Relaxed structures from a DFT study of Cu substituting for Sc at the coincidence interface of Al3Sc(111) with N-terminated TiN(111)

They can include metastable forms and reference structures, such as a clean host or a free molecule. Learned potentials proposed many of the starting structures, and made any amorphous part.

A slab (Al54CuN48Sc17Ti36), relaxed in r2SCAN with the first 36 atoms held:
156
Lattice="8.6688 5.0049 0 -8.6688 5.0049 0 0 0 33.49" pbc="T T F"
Ti -2.889 1.67 12.505
Ti -0.014 1.67 12.505
Ti 2.89 1.67 12.505
Ti -7.231 4.176 12.472
Ti -4.341 4.185 12.505
Ti -1.452 4.176 12.472
Ti 1.438 4.185 12.505
Ti 4.328 4.176 12.472
Ti 7.217 4.185 12.505
Ti -2.904 6.675 12.505
Ti 0.001 6.675 12.505
Ti 2.876 6.675 12.505
N -1.452 2.543 13.804
N 4.328 2.543 13.804
N -8.645 4.993 13.804
N -5.816 4.993 13.804
N -2.866 4.993 13.804
N -0.037 4.993 13.804
N 2.913 4.993 13.804
N 5.742 4.993 13.804
N 1.438 7.548 13.804
N -4.341 2.508 13.945
N 1.438 2.508 13.945
N -1.451 7.513 13.945
Al -5.83 3.368 14.939
Al -2.852 3.368 14.939
Al -0.051 3.368 14.939
Al 2.928 3.368 14.939
Al 5.728 3.368 14.939
Al -7.231 5.793 14.939
Al -1.451 5.793 14.939
Al 4.328 5.793 14.939
Al 0.038 8.373 14.939
Sc -1.452 0.84 15.127
Sc -4.341 5.845 15.127
Sc 1.438 5.845 15.127
N -0.006 0.004 6.502
N -4.341 2.507 6.504
N -1.451 2.507 6.502
N 1.439 2.507 6.503
N 4.328 2.507 6.502
N -5.786 5.009 6.502
N -2.896 5.009 6.502
N -0.006 5.009 6.502
N 2.884 5.009 6.503
N 5.773 5.009 6.502
N -1.451 7.512 6.503
N 1.439 7.512 6.502
Ti -1.451 0.839 7.33
Ti 1.439 0.838 7.332
Ti -5.786 3.341 7.332
Ti -2.895 3.341 7.332
Ti -0.006 3.341 7.332
Ti 2.884 3.341 7.332
Ti 5.773 3.341 7.332
Ti -4.341 5.843 7.33
Ti -1.451 5.843 7.332
Ti 1.439 5.843 7.33
Ti 4.328 5.843 7.332
Ti -0.006 8.346 7.332
N -2.896 1.673 8.868
N -0.007 1.673 8.868
N 2.884 1.673 8.868
N -7.23 4.176 8.867
N -4.341 4.176 8.868
N -1.451 4.176 8.867
N 1.439 4.176 8.868
N 4.328 4.176 8.867
N 7.218 4.176 8.868
N -2.896 6.678 8.868
N -0.006 6.678 8.868
N 2.883 6.678 8.868
Ti -0.008 0.007 10.025
Ti -4.34 2.508 10.033
Ti -1.451 2.506 10.025
Ti 1.439 2.508 10.033
Ti 4.328 2.506 10.025
Ti -5.783 5.011 10.025
Ti -2.898 5.012 10.024
Ti -0.004 5.011 10.025
Ti 2.882 5.012 10.025
Ti 5.775 5.011 10.025
Ti -1.451 7.513 10.033
Ti 1.439 7.511 10.025
N -1.451 0.84 11.29
N 1.438 0.844 11.277
N -5.782 3.34 11.276
N -2.9 3.34 11.276
N -0.002 3.34 11.276
N 2.879 3.34 11.277
N 5.777 3.34 11.276
N -4.341 5.845 11.29
N -1.451 5.849 11.277
N 1.438 5.845 11.29
N 4.328 5.849 11.277
N -0.01 8.345 11.277
Al -2.905 1.681 17.403
Al 0.003 1.682 17.404
Al 2.874 1.681 17.406
Sc -7.231 4.177 17.383
Al -4.342 4.164 17.398
Sc -1.451 4.177 17.382
Al 1.438 4.165 17.403
Sc 4.328 4.177 17.382
Al -2.887 6.686 17.4
Al -0.015 6.685 17.404
Al 2.892 6.685 17.402
Al -1.452 9.169 17.398
Al -0.007 0.005 19.769
Sc -4.342 2.509 19.753
Al -1.454 2.513 19.771
Sc 1.437 2.511 19.764
Al 4.328 2.513 19.772
Al -5.789 5.009 19.771
Al -2.895 5.011 19.766
Al -0.007 5.014 19.772
Al 2.881 5.014 19.77
Al 5.768 5.011 19.767
Sc -1.453 7.514 19.753
Al 1.437 7.516 19.77
Sc -1.452 0.845 22.132
Al 1.435 0.84 22.138
Al -5.792 3.348 22.123
Al -2.895 3.346 22.122
Al -0.009 3.345 22.143
Al 2.882 3.345 22.144
Al 5.768 3.345 22.125
Sc -4.346 5.85 22.131
Al -1.45 5.846 22.128
Sc 1.435 5.838 22.145
Al 4.322 5.846 22.127
Al -0.005 8.353 22.125
Al -2.861 1.682 24.532
Al -4.361 4.219 24.527
Sc -1.492 4.208 24.454
Sc 4.358 4.209 24.454
Al 7.228 4.22 24.53
Al -2.942 6.686 24.534
Al 0.011 6.661 24.539
Al 2.855 6.658 24.538
Sc 1.434 9.153 24.458
Al -0.025 1.681 24.554
Al 2.892 1.679 24.551
Al 1.435 4.154 24.639
Cu 1.44 2.135 26.6
Sc -4.335 2.537 26.815
Sc -1.472 7.544 26.82
Al -0.047 0.028 26.947
Al -1.403 2.489 26.899
Al 4.265 2.49 26.903
Al -5.757 5.033 26.944
Al 0.02 5.063 26.901
Al 2.844 5.057 26.897
Al -2.935 5.06 26.972
Al 5.797 5.06 26.976
Al 1.431 7.501 26.995

A slab (Al54CuN48Sc17Ti36), relaxed in r2SCAN with the first 36 atoms held:
156
Lattice="8.6688 5.0049 0 -8.6688 5.0049 0 0 0 33.49" pbc="T T F"
Ti -2.889 1.67 12.505
Ti -0.014 1.67 12.505
Ti 2.89 1.67 12.505
Ti -7.231 4.176 12.472
Ti -4.341 4.185 12.505
Ti -1.452 4.176 12.472
Ti 1.438 4.185 12.505
Ti 4.328 4.176 12.472
Ti 7.217 4.185 12.505
Ti -2.904 6.675 12.505
Ti 0.001 6.675 12.505
Ti 2.876 6.675 12.505
N -1.452 2.543 13.804
N 4.328 2.543 13.804
N -8.645 4.993 13.804
N -5.816 4.993 13.804
N -2.866 4.993 13.804
N -0.037 4.993 13.804
N 2.913 4.993 13.804
N 5.742 4.993 13.804
N 1.438 7.548 13.804
N -4.341 2.508 13.945
N 1.438 2.508 13.945
N -1.451 7.513 13.945
Al -5.83 3.368 14.939
Al -2.852 3.368 14.939
Al -0.051 3.368 14.939
Al 2.928 3.368 14.939
Al 5.728 3.368 14.939
Al -7.231 5.793 14.939
Al -1.451 5.793 14.939
Al 4.328 5.793 14.939
Al 0.038 8.373 14.939
Sc -1.452 0.84 15.127
Sc -4.341 5.845 15.127
Sc 1.438 5.845 15.127
N -0.006 0.004 6.503
N -4.341 2.507 6.504
N -1.451 2.507 6.502
N 1.439 2.507 6.504
N 4.328 2.507 6.503
N -5.786 5.009 6.503
N -2.896 5.009 6.503
N -0.006 5.009 6.503
N 2.884 5.009 6.503
N 5.773 5.009 6.503
N -1.451 7.512 6.504
N 1.439 7.512 6.503
Ti -1.451 0.839 7.33
Ti 1.439 0.838 7.332
Ti -5.786 3.341 7.332
Ti -2.895 3.341 7.332
Ti -0.006 3.341 7.332
Ti 2.884 3.341 7.332
Ti 5.773 3.341 7.332
Ti -4.341 5.843 7.33
Ti -1.451 5.843 7.332
Ti 1.439 5.843 7.33
Ti 4.328 5.843 7.332
Ti -0.006 8.346 7.332
N -2.896 1.673 8.868
N -0.007 1.673 8.868
N 2.884 1.673 8.868
N -7.23 4.176 8.867
N -4.34 4.176 8.869
N -1.451 4.176 8.867
N 1.438 4.176 8.869
N 4.328 4.176 8.867
N 7.218 4.176 8.869
N -2.896 6.678 8.868
N -0.006 6.678 8.868
N 2.883 6.678 8.868
Ti -0.008 0.007 10.025
Ti -4.341 2.508 10.033
Ti -1.451 2.506 10.025
Ti 1.439 2.508 10.033
Ti 4.328 2.506 10.025
Ti -5.783 5.011 10.025
Ti -2.897 5.012 10.024
Ti -0.004 5.011 10.025
Ti 2.881 5.012 10.025
Ti 5.775 5.011 10.025
Ti -1.451 7.514 10.033
Ti 1.439 7.511 10.025
N -1.451 0.84 11.29
N 1.438 0.844 11.277
N -5.782 3.34 11.277
N -2.9 3.34 11.277
N -0.002 3.34 11.277
N 2.879 3.34 11.277
N 5.777 3.34 11.277
N -4.341 5.845 11.29
N -1.451 5.849 11.277
N 1.438 5.845 11.29
N 4.328 5.849 11.277
N -0.01 8.345 11.277
Al -2.909 1.682 17.4
Al 0.006 1.683 17.397
Al 2.872 1.682 17.396
Sc -7.231 4.178 17.386
Al -4.343 4.161 17.396
Sc -1.452 4.178 17.405
Al 1.438 4.162 17.396
Sc 4.327 4.178 17.385
Al -2.885 6.69 17.398
Al -0.018 6.689 17.4
Al 2.893 6.688 17.394
Al -1.453 9.168 17.393
Sc -4.344 2.511 19.745
Sc 1.438 2.51 19.744
Sc -1.452 7.515 19.745
Al -0.007 0.012 19.766
Al -1.453 2.518 19.791
Al 4.329 2.514 19.768
Al -5.788 5.009 19.768
Al -2.893 5.01 19.791
Al -0.013 5.009 19.79
Al 2.881 5.009 19.767
Al 5.769 5.016 19.768
Al 1.434 7.518 19.768
Al 1.423 0.855 22.139
Al -5.772 3.35 22.136
Al 2.864 3.351 22.134
Sc 7.213 5.816 22.113
Sc -4.376 5.867 22.113
Sc 1.466 5.868 22.113
Al 4.336 5.859 22.138
Al -2.896 8.336 22.135
Al -0.013 8.336 22.137
Al -2.865 3.367 22.183
Al -0.042 3.366 22.181
Al -1.454 5.807 22.184
Al -2.86 1.732 24.512
Al -0.054 1.732 24.509
Sc -7.234 4.185 24.461
Al -4.274 4.196 24.507
Cu -1.443 4.172 24.479
Al 1.364 4.199 24.508
Sc 4.319 4.182 24.461
Al 7.211 4.242 24.52
Al -2.876 6.617 24.513
Al -0.038 6.622 24.513
Al -5.745 6.657 24.52
Al 2.83 6.657 24.521
Sc 1.477 2.495 26.818
Sc 4.276 7.5 26.818
Sc -1.46 7.576 26.82
Al -0.037 0.054 26.93
Al -1.459 2.564 26.874
Al -5.752 5.019 26.936
Al -2.862 4.998 26.868
Al -0.055 4.998 26.871
Al 2.836 5.021 26.93
Al 5.783 5.057 26.933
Al -4.323 7.497 26.94
Al 1.409 7.491 26.937
